Relaxed structures from a DFT study of Rh(CH3C(O)CHC(CH2)O)(acac)2 adsorbed on Rh(111) precovered with 23.5 B per nm²

They can include metastable forms and reference structures, such as a clean host or a free molecule. Learned potentials proposed many of the starting structures, and made any amorphous part.

A slab (B37C15H20O6Rh101), relaxed in rev-vdW-DF2 with the first 50 atoms held:
179
Lattice="13.4753 0 0 -6.7377 11.67 0 0 0 30" pbc="T T F"
Rh 0 1.556 6
Rh 2.695 1.556 6
Rh 5.39 1.556 6
Rh 8.085 1.556 6
Rh 10.78 1.556 6
Rh -1.347 3.89 6
Rh 1.348 3.89 6
Rh 4.043 3.89 6
Rh 6.738 3.89 6
Rh 9.433 3.89 6
Rh -2.695 6.224 6
Rh 0 6.224 6
Rh 2.695 6.224 6
Rh 5.39 6.224 6
Rh 8.085 6.224 6
Rh -4.043 8.558 6
Rh -1.347 8.558 6
Rh 1.348 8.558 6
Rh 4.043 8.558 6
Rh 6.738 8.558 6
Rh -5.39 10.892 6
Rh -2.695 10.892 6
Rh 0 10.892 6
Rh 2.695 10.892 6
Rh 5.39 10.892 6
Rh 1.348 0.778 8.2
Rh 4.043 0.778 8.2
Rh 6.738 0.778 8.2
Rh 9.433 0.778 8.2
Rh 12.128 0.778 8.2
Rh 0 3.112 8.2
Rh 2.695 3.112 8.2
Rh 5.39 3.112 8.2
Rh 8.085 3.112 8.2
Rh 10.78 3.112 8.2
Rh -1.347 5.446 8.2
Rh 1.348 5.446 8.2
Rh 4.043 5.446 8.2
Rh 6.738 5.446 8.2
Rh 9.433 5.446 8.2
Rh -2.695 7.78 8.2
Rh 0 7.78 8.2
Rh 2.695 7.78 8.2
Rh 5.39 7.78 8.2
Rh 8.085 7.78 8.2
Rh -4.043 10.114 8.2
Rh -1.347 10.114 8.2
Rh 1.348 10.114 8.2
Rh 4.043 10.114 8.2
Rh 6.738 10.114 8.2
Rh 8.086 0.02 10.334
Rh -1.343 7.013 10.349
Rh 1.356 6.994 10.317
Rh 4.045 6.998 10.346
Rh -5.389 9.336 10.341
Rh 0.003 9.336 10.332
Rh 2.692 9.337 10.313
Rh 5.382 9.339 10.348
Rh 2.693 0.004 10.447
Rh 5.38 -0.001 10.374
Rh 1.34 2.325 10.396
Rh 4.042 2.328 10.382
Rh 9.462 2.342 10.365
Rh 12.115 2.323 10.409
Rh 6.755 2.361 10.361
Rh 2.686 4.646 10.369
Rh -2.697 4.67 10.388
Rh 0.001 4.658 10.372
Rh 5.387 4.672 10.38
Rh 8.069 4.689 10.384
Rh 6.734 7.003 10.374
Rh 9.434 6.989 10.388
Rh -2.677 9.342 10.398
Rh 6.724 11.643 10.361
Rh 4.041 11.667 10.39
Rh -0.027 1.485 12.54
Rh 0.057 6.178 12.519
Rh -4.061 8.532 12.535
Rh 3.961 8.546 12.535
Rh 5.453 1.539 12.592
Rh 8.107 1.632 12.572
Rh 4.038 3.887 12.566
Rh 9.404 3.955 12.603
Rh 2.72 6.247 12.571
Rh 1.361 8.514 12.571
Rh 6.684 8.549 12.593
Rh -0.021 10.946 12.557
Rh 2.636 10.893 12.627
Rh 6.743 3.951 12.722
Rh 5.334 6.245 12.684
Rh -1.318 8.595 12.735
Rh -5.479 10.831 12.666
Rh -1.395 3.855 12.841
Rh -2.655 6.269 12.778
Rh 5.333 10.873 12.758
Rh 1.335 3.824 12.908
Rh 8.088 6.236 12.876
Rh -2.774 10.814 12.927
Rh 2.701 1.52 12.973
Rh 10.704 1.621 12.956
B -1.18 5.426 14.05
B 0.04 9.552 14.047
B 4.274 0.69 14.134
B 7.082 0.75 14.095
B -0.155 2.899 14.075
B 9.543 5.45 14.123
B 9.072 0.521 14.219
B 10.506 3.323 14.205
B 2.796 4.859 14.187
B 1.375 5.695 14.209
B 8.152 9.057 14.163
B 2.721 9.42 14.174
B 5.383 8.018 14.28
B 12.001 0.587 14.415
B 5.622 3.258 14.385
B 5.643 4.95 14.418
B 0.258 7.94 14.385
B -2.612 8.142 14.397
B 4.48 9.366 14.406
B 1.114 10.841 14.42
B 3.981 10.96 14.428
B 1.457 0.483 14.482
B 4.172 2.337 14.55
B -1.401 7.101 14.483
B 7.263 7.641 14.459
B -3.603 9.381 14.495
B -4.498 10.735 14.558
B -0.034 1.312 14.78
B 5.671 1.577 14.802
B 1.322 2.252 14.757
B 2.66 3.165 14.785
B 4.123 4.042 14.777
B 0.025 6.345 14.825
B 5.937 6.572 14.782
B 7.415 5.804 14.881
B 10.452 0.799 15.143
B 1.328 9.235 15.213
C 9.493 5.135 15.682
C 10.154 3.728 15.758
O 8.05 5.16 15.915
O 8.177 2.455 16.114
Rh 6.998 0.729 16.194
C 9.417 2.546 16.274
H 11.103 3.812 16.313
O -0.967 10.826 16.474
C 10.292 1.416 16.622
H -3.801 7.071 16.635
O 1.435 9.423 16.639
H -2.31 6.093 16.712
C -3.407 6.052 16.753
H -2.167 8.762 16.922
H 11.246 1.733 17.061
H 1.758 6.846 17.143
H 9.785 0.665 17.241
H 0.003 7.028 17.228
C -1.938 10.859 17.318
O 5.95 1.961 17.504
H -3.649 9.559 17.522
C -2.554 9.517 17.614
H 9.762 5.664 17.739
C 0.947 7.311 17.723
C 1.095 8.798 17.736
C 4.297 0.309 17.998
C 4.843 1.6 18.031
H 3.601 3.327 17.976
O 7.933 0.122 18.128
H 3.388 0.144 18.576
H -2.306 9.232 18.65
C 4.102 2.707 18.738
H 0.935 6.91 18.743
C 0.933 9.527 18.901
C 1.017 10.946 19.047
H 4.812 3.352 19.273
H 3.342 2.32 19.427
H 0.746 8.954 19.809
C 0.878 11.513 20.444
H 6.637 0.344 20.518
H 8.383 0.614 20.599
H 0.948 10.751 21.229

A slab (B37C15H20O6Rh101), relaxed in rev-vdW-DF2 with the first 50 atoms held:
179
Lattice="13.4753 0 0 -6.7377 11.67 0 0 0 30" pbc="T T F"
Rh 0 1.556 6
Rh 2.695 1.556 6
Rh 5.39 1.556 6
Rh 8.085 1.556 6
Rh 10.78 1.556 6
Rh -1.347 3.89 6
Rh 1.348 3.89 6
Rh 4.043 3.89 6
Rh 6.738 3.89 6
Rh 9.433 3.89 6
Rh -2.695 6.224 6
Rh 0 6.224 6
Rh 2.695 6.224 6
Rh 5.39 6.224 6
Rh 8.085 6.224 6
Rh -4.043 8.558 6
Rh -1.347 8.558 6
Rh 1.348 8.558 6
Rh 4.043 8.558 6
Rh 6.738 8.558 6
Rh -5.39 10.892 6
Rh -2.695 10.892 6
Rh 0 10.892 6
Rh 2.695 10.892 6
Rh 5.39 10.892 6
Rh 1.348 0.778 8.2
Rh 4.043 0.778 8.2
Rh 6.738 0.778 8.2
Rh 9.433 0.778 8.2
Rh 12.128 0.778 8.2
Rh 0 3.112 8.2
Rh 2.695 3.112 8.2
Rh 5.39 3.112 8.2
Rh 8.085 3.112 8.2
Rh 10.78 3.112 8.2
Rh -1.347 5.446 8.2
Rh 1.348 5.446 8.2
Rh 4.043 5.446 8.2
Rh 6.738 5.446 8.2
Rh 9.433 5.446 8.2
Rh -2.695 7.78 8.2
Rh 0 7.78 8.2
Rh 2.695 7.78 8.2
Rh 5.39 7.78 8.2
Rh 8.085 7.78 8.2
Rh -4.043 10.114 8.2
Rh -1.347 10.114 8.2
Rh 1.348 10.114 8.2
Rh 4.043 10.114 8.2
Rh 6.738 10.114 8.2
Rh 4.001 2.329 10.325
Rh 1.359 7.011 10.345
Rh 4.043 7.001 10.343
Rh -5.382 9.327 10.338
Rh 2.686 9.338 10.328
Rh 0 9.354 10.343
Rh 5.368 0.01 10.364
Rh 8.071 0.026 10.362
Rh 1.335 2.323 10.383
Rh 9.443 2.337 10.394
Rh 12.108 2.321 10.399
Rh 6.76 2.357 10.365
Rh -0.002 4.664 10.375
Rh 2.678 4.662 10.354
Rh 5.393 4.676 10.361
Rh 8.077 4.686 10.388
Rh 10.778 4.668 10.393
Rh -1.334 7.01 10.357
Rh 6.742 7.001 10.372
Rh 9.435 6.987 10.394
Rh -2.673 9.344 10.401
Rh 5.384 9.339 10.351
Rh 6.719 11.639 10.354
Rh -4.051 11.653 10.428
Rh 4.035 11.669 10.391
Rh -0.042 1.477 12.516
Rh 5.338 1.662 12.469
Rh 4.037 3.906 12.517
Rh 3.997 8.532 12.544
Rh 9.406 3.943 12.62
Rh 0.089 6.169 12.556
Rh 2.73 6.22 12.6
Rh -4.018 8.531 12.562
Rh 1.385 8.531 12.571
Rh 6.728 8.537 12.584
Rh -5.451 10.819 12.63
Rh 2.645 10.903 12.63
Rh 8.057 1.633 12.664
Rh 6.735 3.949 12.703
Rh 5.341 6.239 12.663
Rh -1.319 8.581 12.688
Rh -0.111 11.046 12.651
Rh 2.693 1.455 12.801
Rh -1.389 3.83 12.834
Rh -2.628 6.255 12.778
Rh 5.346 10.867 12.763
Rh 1.354 3.812 12.862
Rh 8.112 6.23 12.904
Rh 10.694 1.604 12.963
Rh -2.748 10.872 13.056
B 0.038 9.486 13.958
B -0.129 2.899 14.072
B -1.164 5.387 14.054
B 9.606 5.426 14.135
B 5.282 0.466 14.18
B 10.496 3.269 14.223
B 2.929 4.684 14.187
B 8.207 9.062 14.2
B 2.879 9.446 14.213
B 8.962 0.477 14.315
B 7.17 0.638 14.338
B 1.481 5.562 14.26
B 5.45 8 14.265
B 1.23 10.69 14.305
B 1.463 0.439 14.433
B 11.977 0.61 14.425
B 4.489 2.067 14.441
B 2.873 2.857 14.444
B 5.739 3.238 14.427
B 5.532 4.897 14.353
B -2.543 8.125 14.408
B 4.615 9.392 14.367
B 3.985 10.962 14.428
B -1.318 7.067 14.496
B 7.285 7.659 14.46
B 0.293 7.859 14.507
B -3.52 9.388 14.523
B -4.492 10.699 14.549
B 1.378 2.191 14.557
B 5.981 6.511 14.729
B -0.014 1.3 14.752
B 0.091 6.232 14.838
B 1.386 9.059 14.84
B 7.526 5.874 14.909
B 10.397 0.791 15.164
B 6.023 1.651 15.223
B 4.123 3.795 15.185
C 9.595 5.13 15.7
C 10.229 3.702 15.77
O 8.141 5.217 15.93
H 11.226 3.797 16.241
C 9.517 2.597 16.483
C 10.306 1.368 16.674
O 8.303 2.714 16.699
H -2.187 6.043 16.741
H -3.64 7.071 16.652
C -3.285 6.038 16.77
C 3.924 3.858 16.896
H 3.023 4.475 17.021
H 11.303 1.581 17.087
H 4.409 6.549 17.055
Rh 6.489 1.976 17.235
H 1.547 2.611 17.163
O 0.025 11.653 17.212
H 9.765 0.641 17.3
C 5.116 4.556 17.419
H -0.843 9.229 17.392
H 0.922 9.163 17.383
C 3.672 2.5 17.458
O 6.216 3.987 17.515
O 4.555 1.633 17.664
C 2.271 2.149 17.846
H 9.863 5.659 17.753
C 5.001 5.997 17.803
H 2.139 1.06 17.863
H 5.996 6.444 17.908
C 0.051 9.455 17.994
C 0.102 10.935 18.28
H 4.461 6.066 18.764
H 2.086 2.55 18.859
H 0.039 8.858 18.913
O 6.934 2.081 19.385
C 0.242 11.37 19.604
C 7.056 1.029 20.081
H 0.321 10.583 20.352
C 7.306 1.25 21.558
H 8.247 1.805 21.683
H 6.505 1.879 21.971
H 7.364 0.312 22.123

A slab (B37Rh100), relaxed in rev-vdW-DF2 with the first 50 atoms held:
137
Lattice="13.4753 0 0 -6.7377 11.67 0 0 0 30" pbc="T T F"
Rh 0 1.556 6
Rh 2.695 1.556 6
Rh 5.39 1.556 6
Rh 8.085 1.556 6
Rh 10.78 1.556 6
Rh -1.347 3.89 6
Rh 1.348 3.89 6
Rh 4.043 3.89 6
Rh 6.738 3.89 6
Rh 9.433 3.89 6
Rh -2.695 6.224 6
Rh 0 6.224 6
Rh 2.695 6.224 6
Rh 5.39 6.224 6
Rh 8.085 6.224 6
Rh -4.043 8.558 6
Rh -1.347 8.558 6
Rh 1.348 8.558 6
Rh 4.043 8.558 6
Rh 6.738 8.558 6
Rh -5.39 10.892 6
Rh -2.695 10.892 6
Rh 0 10.892 6
Rh 2.695 10.892 6
Rh 5.39 10.892 6
Rh 1.348 0.778 8.2
Rh 4.043 0.778 8.2
Rh 6.738 0.778 8.2
Rh 9.433 0.778 8.2
Rh 12.128 0.778 8.2
Rh 0 3.112 8.2
Rh 2.695 3.112 8.2
Rh 5.39 3.112 8.2
Rh 8.085 3.112 8.2
Rh 10.78 3.112 8.2
Rh -1.347 5.446 8.2
Rh 1.348 5.446 8.2
Rh 4.043 5.446 8.2
Rh 6.738 5.446 8.2
Rh 9.433 5.446 8.2
Rh -2.695 7.78 8.2
Rh 0 7.78 8.2
Rh 2.695 7.78 8.2
Rh 5.39 7.78 8.2
Rh 8.085 7.78 8.2
Rh -4.043 10.114 8.2
Rh -1.347 10.114 8.2
Rh 1.348 10.114 8.2
Rh 4.043 10.114 8.2
Rh 6.738 10.114 8.2
Rh 8.075 0.015 10.344
Rh 6.764 2.357 10.334
Rh 9.439 2.35 10.348
Rh 6.712 7.011 10.344
Rh -5.378 9.336 10.341
Rh -0.005 9.337 10.345
Rh 4.034 11.647 10.335
Rh 2.696 0.007 10.438
Rh 5.374 0.004 10.357
Rh -1.343 2.328 10.374
Rh 1.342 2.336 10.388
Rh 4.025 2.344 10.355
Rh -0.004 4.667 10.393
Rh 2.683 4.668 10.364
Rh 5.394 4.675 10.379
Rh 8.089 4.67 10.365
Rh -1.356 7.007 10.387
Rh 1.342 7.004 10.357
Rh 4.04 7.006 10.373
Rh 9.434 6.985 10.381
Rh -2.675 9.341 10.408
Rh 2.691 9.329 10.35
Rh 5.385 9.34 10.366
Rh 6.729 11.647 10.361
Rh -2.696 4.67 10.454
Rh 0.025 1.494 12.541
Rh 10.767 1.522 12.515
Rh 5.411 1.608 12.47
Rh 4.048 3.922 12.538
Rh 8.059 6.21 12.534
Rh 8.084 1.589 12.589
Rh 0.025 6.157 12.588
Rh 2.716 6.269 12.591
Rh -4.031 8.514 12.564
Rh 1.36 8.542 12.592
Rh 6.735 8.547 12.578
Rh 3.991 8.562 12.624
Rh -5.433 10.838 12.646
Rh 2.646 10.901 12.639
Rh -0.056 10.998 12.575
Rh 6.749 3.914 12.68
Rh 9.411 3.883 12.768
Rh 5.344 6.257 12.751
Rh -1.34 8.54 12.77
Rh 5.379 10.864 12.773
Rh -1.419 3.816 12.887
Rh 1.36 3.83 12.922
Rh -2.733 10.819 12.937
Rh 2.757 1.513 12.968
Rh -2.747 6.201 12.996
B -0.007 9.553 14.002
B 4.467 0.698 14.099
B 10.546 2.813 14.137
B -0.127 2.92 14.104
B 9.091 5.384 14.148
B 2.872 4.854 14.173
B -1.207 5.356 14.156
B 1.398 5.657 14.231
B -5.247 9.168 14.163
B 8.937 0.561 14.317
B 7.193 0.684 14.316
B 5.522 8.165 14.348
B 2.875 9.534 14.321
B 1.2 10.748 14.324
B 12.027 0.691 14.379
B 5.994 4.988 14.426
B 4.596 9.537 14.432
B 3.954 11.196 14.364
B 1.489 0.494 14.479
B 4.347 2.348 14.504
B 5.769 3.327 14.535
B 0.195 7.904 14.474
B -2.635 8.067 14.47
B -3.506 9.408 14.505
B -4.43 10.764 14.535
B -1.412 7.021 14.615
B 7.315 7.836 14.579
B 5.874 1.62 14.7
B 1.379 2.273 14.715
B 2.773 3.103 14.727
B 4.215 4.036 14.734
B 7.771 6.155 14.738
B 6.166 6.636 14.71
B 10.423 1.24 14.757
B 0.015 1.335 14.781
B 1.358 9.091 14.832
B 0.042 6.279 14.887
